Relaxed structures: Fm-3m Ag(110) on Pmc21 AlGaN2(100) [wurtzite (11-20)]

9 cells of Ag(110) on 4 of AlGaN2(100), with [1-1-2] along [001]; the film is strained by +2.5% and +1.8% in the plane and −1.3% along its normal. The learned potential PET-MAD placed the film on the substrate, for up to three pairs of terminations. DFT then relaxed up to 6 Å on each side of the interface, with the rest of the substrate held and the rest of the film rigid, and the same atoms of each slab alone.

The interface (Ag72Al48Ga48N96), relaxed in r2SCAN+rVV10:
264
Lattice="5.0877 0 0 0 21.7403 0 0 0 43.2" pbc="T T F"
N 3.234 1.844 7.102
N 0.689 3.591 7.102
N 3.234 7.279 7.102
N 0.689 9.027 7.102
N 3.234 12.714 7.102
N 0.689 14.462 7.102
N 3.234 18.149 7.102
N 0.689 19.897 7.102
Al 4.994 1.993 7.314
Al 2.449 3.441 7.317
Al 4.994 7.428 7.314
Al 2.449 8.876 7.317
Al 4.994 12.863 7.314
Al 2.449 14.311 7.317
Al 4.994 18.298 7.314
Al 2.449 19.746 7.317
Ga 2.554 0.9 8.618
Ga 0.01 4.534 8.62
Ga 2.554 6.335 8.618
Ga 0.01 9.969 8.62
Ga 2.554 11.77 8.618
Ga 0.01 15.404 8.62
Ga 2.554 17.205 8.618
Ga 0.01 20.839 8.62
N 0.597 0.937 8.67
N 3.14 4.497 8.672
N 0.597 6.372 8.67
N 3.14 9.932 8.672
N 0.597 11.807 8.67
N 3.14 15.367 8.672
N 0.597 17.242 8.67
N 3.14 20.802 8.672
N 3.195 1.842 10.236
N 0.65 3.593 10.236
N 3.195 7.277 10.236
N 0.65 9.028 10.236
N 3.195 12.712 10.236
N 0.65 14.463 10.236
N 3.195 18.147 10.236
N 0.65 19.898 10.236
Al 0.003 1.819 10.261
Al 2.546 3.615 10.261
Al 0.003 7.254 10.261
Al 2.546 9.05 10.261
Al 0.003 12.689 10.261
Al 2.546 14.485 10.261
Al 0.003 18.125 10.261
Al 2.546 19.92 10.261
N 0.588 0.94 11.813
Ga 2.547 0.913 11.81
Ga 0.003 4.521 11.81
N 3.132 4.494 11.814
Ga 2.547 6.348 11.81
N 0.588 6.375 11.813
N 3.132 9.929 11.814
Ga 0.003 9.956 11.81
N 0.588 11.81 11.813
Ga 2.547 11.783 11.81
Ga 0.003 15.392 11.81
N 3.132 15.364 11.814
N 0.588 17.245 11.813
Ga 2.547 17.218 11.81
Ga 0.003 20.827 11.81
N 3.132 20.799 11.814
Al 0 1.816 13.379
N 3.199 1.854 13.379
N 0.655 3.581 13.379
Al 2.544 3.619 13.379
Al 0 7.251 13.379
N 3.199 7.289 13.379
N 0.655 9.017 13.379
Al 2.544 9.054 13.379
Al 0 12.687 13.379
N 3.199 12.724 13.379
N 0.655 14.452 13.379
Al 2.544 14.489 13.379
Al 0 18.122 13.379
N 3.199 18.159 13.379
N 0.655 19.887 13.379
Al 2.544 19.924 13.379
N 0.58 0.944 14.95
Ga 2.542 0.915 14.95
N 3.124 4.491 14.95
Ga 5.086 4.52 14.95
N 0.58 6.379 14.95
Ga 2.542 6.35 14.95
N 3.124 9.926 14.95
Ga 5.086 9.955 14.95
N 0.58 11.814 14.95
Ga 2.542 11.785 14.95
N 3.124 15.361 14.95
Ga 5.086 15.39 14.95
N 0.58 17.25 14.95
Ga 2.542 17.221 14.95
N 3.124 20.796 14.95
Ga 5.086 20.825 14.95
Al 0 1.816 16.52
N 3.199 1.854 16.52
N 0.655 3.581 16.52
Al 2.544 3.619 16.52
Al 0 7.251 16.52
N 3.199 7.289 16.52
N 0.655 9.017 16.52
Al 2.544 9.054 16.52
Al 0 12.687 16.52
N 3.199 12.724 16.52
N 0.655 14.452 16.52
Al 2.544 14.489 16.52
Al 0 18.122 16.52
N 3.199 18.159 16.52
N 0.655 19.887 16.52
Al 2.544 19.924 16.52
N 0.58 0.944 18.091
Ga 2.542 0.915 18.091
N 3.124 4.491 18.091
Ga 5.086 4.52 18.091
N 0.58 6.379 18.091
Ga 2.542 6.35 18.091
N 3.124 9.926 18.091
Ga 5.086 9.955 18.091
N 0.58 11.814 18.091
Ga 2.542 11.785 18.091
N 3.124 15.361 18.091
Ga 5.086 15.39 18.091
N 0.58 17.25 18.091
Ga 2.542 17.221 18.091
N 3.124 20.796 18.091
Ga 5.086 20.825 18.091
N 3.197 12.726 19.645
N 0.659 14.449 19.647
Al 0.003 1.822 19.668
N 3.197 1.846 19.672
N 0.647 3.591 19.674
Al 2.54 3.62 19.669
Al 5.077 7.244 19.668
N 3.185 7.277 19.669
N 0.639 9.013 19.66
Al 2.53 9.043 19.658
Al 5.084 12.685 19.652
Al 2.547 14.49 19.656
Al 0.008 18.128 19.658
N 3.205 18.157 19.665
N 0.661 19.898 19.67
Al 2.554 19.925 19.668
N 0.593 0.952 21.238
N 3.119 4.483 21.234
Ga 2.521 6.335 21.242
N 0.565 6.377 21.238
N 3.1 9.923 21.22
Ga 5.058 9.946 21.233
N 0.573 11.798 21.198
Ga 2.523 11.772 21.182
Ga 0.013 15.396 21.2
N 3.147 15.364 21.213
N 0.609 17.247 21.204
Ga 2.564 17.216 21.248
Ga 0.016 20.838 21.243
N 3.147 20.798 21.238
Ga 2.552 0.918 21.251
Ga 5.077 4.521 21.27
N 3.215 12.73 22.744
N 0.699 14.401 22.747
Al 0.019 1.837 22.83
N 3.22 1.864 22.846
N 0.66 3.59 22.848
Al 2.543 3.634 22.841
N 3.171 7.31 22.806
Al 5.056 7.25 22.826
N 0.605 9.014 22.814
Al 2.489 9.047 22.803
Al 0.002 12.664 22.79
Al 2.572 14.484 22.794
Al 0.048 18.113 22.796
N 3.26 18.149 22.821
N 0.712 19.869 22.815
Al 2.597 19.895 22.815
Ga 2.446 11.687 24.124
Ga 0.002 15.438 24.161
N 0.729 17.143 24.191
Ga 2.529 0.832 24.312
N 0.656 0.899 24.307
N 3.18 4.591 24.278
N 0.58 6.367 24.348
Ga 2.478 6.355 24.333
N 3.076 9.934 24.328
N 0.589 11.775 24.288
N 3.224 15.371 24.288
Ga 0.05 20.832 24.334
N 3.217 20.792 24.326
Ga 4.963 10.011 24.359
Ga 2.62 17.185 24.423
Ga 5.077 4.53 24.474
Ag 0.48 2.339 26.148
Ag 4.549 7.303 26.113
Ag 1.554 9.299 26.127
Ag 2.37 19.344 26.117
Ag 2.301 4.446 26.331
Ag 3.801 14.402 26.283
Ag 0.553 17.055 26.408
Ag 3.962 0.009 26.494
Ag 2.185 12.09 26.58
Ag 4.908 4.731 27.557
Ag 2.001 7.032 27.558
Ag 3.824 9.576 27.551
Ag 1.317 14.571 27.62
Ag 3.14 16.988 27.565
Ag 4.925 19.399 27.613
Ag 3.161 2.281 27.725
Ag 4.8 12.153 27.692
Ag 1.454 21.707 27.651
Ag 1.077 9.644 28.923
Ag 4.386 7.182 29
Ag 2.394 19.335 29.037
Ag 0.677 2.396 29.054
Ag 2.448 4.763 29.096
Ag 3.984 14.566 29.058
Ag 0.653 16.927 29.107
Ag 2.422 12.093 29.199
Ag 4.086 21.717 29.175
Ag 3.437 9.628 30.426
Ag 1.574 0.002 30.502
Ag 3.278 2.426 30.528
Ag 5.003 4.832 30.47
Ag 1.698 7.26 30.453
Ag 4.998 12.072 30.494
Ag 1.543 14.51 30.488
Ag 3.245 16.927 30.473
Ag 4.973 19.312 30.491
Ag 4.153 0.005 31.895
Ag 0.761 2.421 31.895
Ag 2.457 4.837 31.895
Ag 4.153 7.252 31.895
Ag 0.761 9.668 31.895
Ag 2.457 12.084 31.895
Ag 4.153 14.499 31.895
Ag 0.761 16.915 31.895
Ag 2.457 19.33 31.895
Ag 1.612 0.01 33.287
Ag 3.308 2.426 33.287
Ag 5.004 4.841 33.287
Ag 1.612 7.257 33.287
Ag 3.308 9.673 33.287
Ag 5.004 12.088 33.287
Ag 1.612 14.504 33.287
Ag 3.308 16.919 33.287
Ag 5.004 19.335 33.287
Ag 4.154 0.007 34.783
Ag 0.762 2.423 34.783
Ag 2.458 4.838 34.783
Ag 4.154 7.254 34.783
Ag 0.762 9.669 34.783
Ag 2.458 12.085 34.783
Ag 4.154 14.5 34.783
Ag 0.762 16.916 34.783
Ag 2.458 19.332 34.783
Ag 1.608 0.007 36.052
Ag 3.304 2.423 36.052
Ag 5 4.838 36.052
Ag 1.608 7.254 36.052
Ag 3.304 9.67 36.052
Ag 5 12.085 36.052
Ag 1.608 14.501 36.052
Ag 3.304 16.916 36.052
Ag 5 19.332 36.052

The strained slab of Fm-3m Ag(110) alone (Ag72), relaxed in r2SCAN+rVV10:
72
Lattice="5.0877 0 0 0 21.7403 0 0 0 23.04" pbc="T T F"
Ag 0.77 2.402 6.646
Ag 2.465 4.819 6.647
Ag 4.159 7.235 6.647
Ag 0.764 9.649 6.648
Ag 2.465 12.062 6.648
Ag 4.164 14.479 6.647
Ag 0.769 16.892 6.648
Ag 2.463 19.309 6.647
Ag 4.16 21.724 6.648
Ag 3.314 2.4 7.912
Ag 5.009 4.816 7.912
Ag 1.616 7.232 7.915
Ag 3.309 9.647 7.919
Ag 5.01 12.063 7.915
Ag 1.621 14.477 7.915
Ag 3.314 16.894 7.913
Ag 5.011 19.308 7.914
Ag 1.618 21.725 7.914
Ag 0.77 2.397 9.417
Ag 2.464 4.812 9.418
Ag 4.162 7.228 9.418
Ag 0.774 9.645 9.418
Ag 2.468 12.06 9.419
Ag 4.163 14.475 9.418
Ag 0.768 16.893 9.419
Ag 2.468 19.308 9.418
Ag 4.161 21.725 9.418
Ag 3.315 2.396 10.8
Ag 5.01 4.81 10.801
Ag 1.617 7.225 10.801
Ag 3.317 9.64 10.801
Ag 5.01 12.056 10.801
Ag 1.618 14.475 10.801
Ag 3.312 16.889 10.801
Ag 5.01 19.306 10.802
Ag 1.617 21.719 10.801
Ag 0.77 2.394 12.237
Ag 2.466 4.809 12.237
Ag 4.162 7.225 12.237
Ag 0.77 9.641 12.237
Ag 2.466 12.056 12.237
Ag 4.162 14.472 12.237
Ag 0.77 16.887 12.237
Ag 2.466 19.303 12.237
Ag 4.162 21.719 12.237
Ag 3.316 2.399 13.629
Ag 5.012 4.814 13.629
Ag 1.621 7.23 13.629
Ag 3.316 9.645 13.629
Ag 5.012 12.061 13.629
Ag 1.621 14.477 13.629
Ag 3.316 16.892 13.629
Ag 5.012 19.308 13.629
Ag 1.621 21.723 13.629
Ag 0.77 2.395 15.124
Ag 2.466 4.811 15.124
Ag 4.162 7.227 15.124
Ag 0.77 9.642 15.124
Ag 2.466 12.058 15.124
Ag 4.162 14.473 15.124
Ag 0.77 16.889 15.124
Ag 2.466 19.304 15.124
Ag 4.162 21.72 15.124
Ag 3.312 2.396 16.394
Ag 5.008 4.811 16.394
Ag 1.616 7.227 16.394
Ag 3.312 9.642 16.394
Ag 5.008 12.058 16.394
Ag 1.616 14.474 16.394
Ag 3.312 16.889 16.394
Ag 5.008 19.305 16.394
Ag 1.616 21.72 16.394

The interface (Ag72Al48Ga48N96), relaxed in r2SCAN+rVV10:
264
Lattice="5.0877 0 0 0 21.7403 0 0 0 43.2" pbc="T T F"
N 0.616 0.947 7.1
N 3.158 4.485 7.1
N 0.616 6.382 7.1
N 3.158 9.92 7.1
N 0.616 11.817 7.1
N 3.158 15.355 7.1
N 0.616 17.252 7.1
N 3.158 20.79 7.1
Ga 2.424 0.736 7.279
Ga 4.968 4.695 7.279
Ga 2.424 6.171 7.279
Ga 4.968 10.13 7.279
Ga 2.424 11.606 7.279
Ga 4.968 15.565 7.279
Ga 2.424 17.041 7.279
Ga 4.968 21 7.279
Al 0.004 1.836 8.607
N 3.204 1.845 8.632
N 0.656 3.588 8.633
Al 2.545 3.597 8.606
Al 0.004 7.271 8.607
N 3.204 7.28 8.632
N 0.656 9.024 8.633
Al 2.545 9.032 8.606
Al 0.004 12.706 8.607
N 3.204 12.715 8.632
N 0.656 14.459 8.633
Al 2.545 14.467 8.606
Al 0.004 18.141 8.607
N 3.204 18.151 8.632
N 0.656 19.894 8.633
Al 2.545 19.902 8.606
Ga 2.541 0.906 10.233
N 0.579 0.953 10.209
N 3.122 4.481 10.209
Ga 5.083 4.528 10.233
Ga 2.541 6.341 10.233
N 0.579 6.388 10.209
N 3.122 9.916 10.209
Ga 5.083 9.963 10.233
N 0.579 11.823 10.209
Ga 2.541 11.777 10.233
N 3.122 15.351 10.209
Ga 5.083 15.398 10.233
Ga 2.541 17.212 10.233
N 0.579 17.258 10.209
N 3.122 20.786 10.209
Ga 5.083 20.833 10.233
Al 5.086 1.818 11.784
N 3.194 1.85 11.783
N 0.649 3.585 11.783
Al 2.541 3.617 11.784
N 3.194 7.285 11.783
Al 5.086 7.253 11.784
N 0.649 9.02 11.783
Al 2.541 9.052 11.784
N 3.194 12.72 11.783
Al 5.086 12.688 11.784
N 0.649 14.455 11.783
Al 2.541 14.487 11.784
Al 5.086 18.123 11.784
N 3.194 18.155 11.783
N 0.649 19.89 11.783
Al 2.541 19.922 11.784
N 0.58 0.944 13.352
Ga 2.542 0.915 13.352
N 3.124 4.491 13.352
Ga 5.086 4.52 13.352
N 0.58 6.379 13.352
Ga 2.542 6.35 13.352
N 3.124 9.926 13.352
Ga 5.086 9.955 13.352
N 0.58 11.814 13.352
Ga 2.542 11.785 13.352
N 3.124 15.361 13.352
Ga 5.086 15.39 13.352
N 0.58 17.25 13.352
Ga 2.542 17.221 13.352
N 3.124 20.796 13.352
Ga 5.086 20.825 13.352
Al 0 1.816 14.922
N 3.199 1.854 14.922
N 0.655 3.581 14.922
Al 2.544 3.619 14.922
Al 0 7.251 14.922
N 3.199 7.289 14.922
N 0.655 9.017 14.922
Al 2.544 9.054 14.922
Al 0 12.687 14.922
N 3.199 12.724 14.922
N 0.655 14.452 14.922
Al 2.544 14.489 14.922
Al 0 18.122 14.922
N 3.199 18.159 14.922
N 0.655 19.887 14.922
Al 2.544 19.924 14.922
N 0.58 0.944 16.493
Ga 2.542 0.915 16.493
N 3.124 4.491 16.493
Ga 5.086 4.52 16.493
N 0.58 6.379 16.493
Ga 2.542 6.35 16.493
N 3.124 9.926 16.493
Ga 5.086 9.955 16.493
N 0.58 11.814 16.493
Ga 2.542 11.785 16.493
N 3.124 15.361 16.493
Ga 5.086 15.39 16.493
N 0.58 17.25 16.493
Ga 2.542 17.221 16.493
N 3.124 20.796 16.493
Ga 5.086 20.825 16.493
Al 0 1.816 18.064
N 3.199 1.854 18.064
N 0.655 3.581 18.064
Al 2.544 3.619 18.064
Al 0 7.251 18.064
N 3.199 7.289 18.064
N 0.655 9.017 18.064
Al 2.544 9.054 18.064
Al 0 12.687 18.064
N 3.199 12.724 18.064
N 0.655 14.452 18.064
Al 2.544 14.489 18.064
Al 0 18.122 18.064
N 3.199 18.159 18.064
N 0.655 19.887 18.064
Al 2.544 19.924 18.064
N 0.594 0.936 19.614
Ga 2.548 0.916 19.633
Ga 0.008 4.525 19.628
N 3.139 4.5 19.629
N 0.594 6.383 19.632
Ga 2.551 6.355 19.634
N 3.125 9.925 19.649
Ga 0 9.958 19.647
N 0.578 11.814 19.648
Ga 2.54 11.786 19.645
N 3.117 15.359 19.633
Ga 5.076 15.384 19.637
N 0.569 17.239 19.631
Ga 2.528 17.217 19.632
N 3.127 20.808 19.617
Ga 5.082 20.826 19.626
Al 0.024 1.813 21.17
N 3.222 1.847 21.198
N 0.681 3.583 21.177
Al 2.571 3.61 21.197
Al 0.013 7.269 21.19
N 3.211 7.294 21.2
N 0.654 9.039 21.234
Al 2.549 9.064 21.237
N 3.182 12.705 21.224
Al 5.075 12.682 21.234
N 0.632 14.452 21.21
Al 2.524 14.479 21.195
Al 5.056 18.127 21.194
N 3.165 18.162 21.192
N 0.637 19.889 21.179
Al 2.524 19.928 21.167
N 0.636 0.905 22.72
N 3.096 15.41 22.745
N 3.129 20.811 22.734
Ga 2.584 0.912 22.805
Ga 0.046 4.522 22.761
N 3.192 4.5 22.761
Ga 2.576 6.328 22.768
N 0.629 6.36 22.752
Ga 5.086 9.968 22.849
N 0.582 11.814 22.834
Ga 2.536 11.778 22.841
Ga 5.047 15.409 22.788
Ga 2.475 17.237 22.783
N 0.524 17.25 22.771
Ga 5.076 20.814 22.788
N 3.13 9.921 22.851
Al 0.035 1.912 24.128
Al 2.428 19.822 24.144
N 0.794 3.54 24.197
Al 5.067 7.291 24.203
Al 2.455 14.479 24.203
N 3.318 1.872 24.303
Al 2.612 3.565 24.287
N 3.246 7.247 24.303
N 3.24 12.832 24.256
N 0.64 14.511 24.341
N 3.125 18.145 24.333
Al 4.953 18.196 24.284
N 0.631 19.859 24.281
Al 2.521 8.948 24.362
N 0.686 8.974 24.353
Al 5.064 12.785 24.362
Ag 4.803 15.636 26.144
Ag 2.804 5.961 26.169
Ag 1.085 10.897 26.216
Ag 1.595 17.883 26.245
Ag 4.131 1.14 26.387
Ag 0.834 3.787 26.417
Ag 4.491 8.648 26.413
Ag 2.821 13.105 26.447
Ag 2.752 20.515 26.58
Ag 4.045 17.999 27.536
Ag 1.633 1.254 27.622
Ag 3.433 3.655 27.629
Ag 0.236 6.195 27.596
Ag 1.987 8.472 27.62
Ag 0.283 13.195 27.644
Ag 2.233 15.581 27.613
Ag 3.622 10.832 27.722
Ag 0.226 20.521 27.66
Ag 4.679 15.645 29.03
Ag 1.317 18.102 29.023
Ag 4.345 1.235 29.108
Ag 0.982 3.641 29.12
Ag 2.769 6.051 29.052
Ag 4.513 8.444 29.143
Ag 1.107 10.851 29.099
Ag 2.847 13.279 29.152
Ag 2.82 20.505 29.21
Ag 1.898 1.212 30.494
Ag 3.599 3.634 30.503
Ag 0.246 6.029 30.5
Ag 1.966 8.441 30.503
Ag 3.66 10.872 30.532
Ag 0.293 13.291 30.511
Ag 2.025 15.719 30.496
Ag 3.76 18.071 30.452
Ag 0.275 20.521 30.503
Ag 4.512 1.206 31.914
Ag 1.121 3.622 31.914
Ag 2.817 6.037 31.914
Ag 4.512 8.453 31.914
Ag 1.121 10.869 31.914
Ag 2.817 13.284 31.914
Ag 4.512 15.7 31.914
Ag 1.121 18.115 31.914
Ag 2.817 20.531 31.914
Ag 1.971 1.211 33.307
Ag 3.667 3.627 33.307
Ag 0.275 6.042 33.307
Ag 1.971 8.458 33.307
Ag 3.667 10.873 33.307
Ag 0.275 13.289 33.307
Ag 1.971 15.705 33.307
Ag 3.667 18.12 33.307
Ag 0.275 20.536 33.307
Ag 4.513 1.208 34.802
Ag 1.121 3.623 34.802
Ag 2.817 6.039 34.802
Ag 4.513 8.454 34.802
Ag 1.121 10.87 34.802
Ag 2.817 13.286 34.802
Ag 4.513 15.701 34.802
Ag 1.121 18.117 34.802
Ag 2.817 20.532 34.802
Ag 1.967 1.208 36.072
Ag 3.663 3.623 36.072
Ag 0.271 6.039 36.072
Ag 1.967 8.455 36.072
Ag 3.663 10.87 36.072
Ag 0.271 13.286 36.072
Ag 1.967 15.701 36.072
Ag 3.663 18.117 36.072
Ag 0.271 20.533 36.072
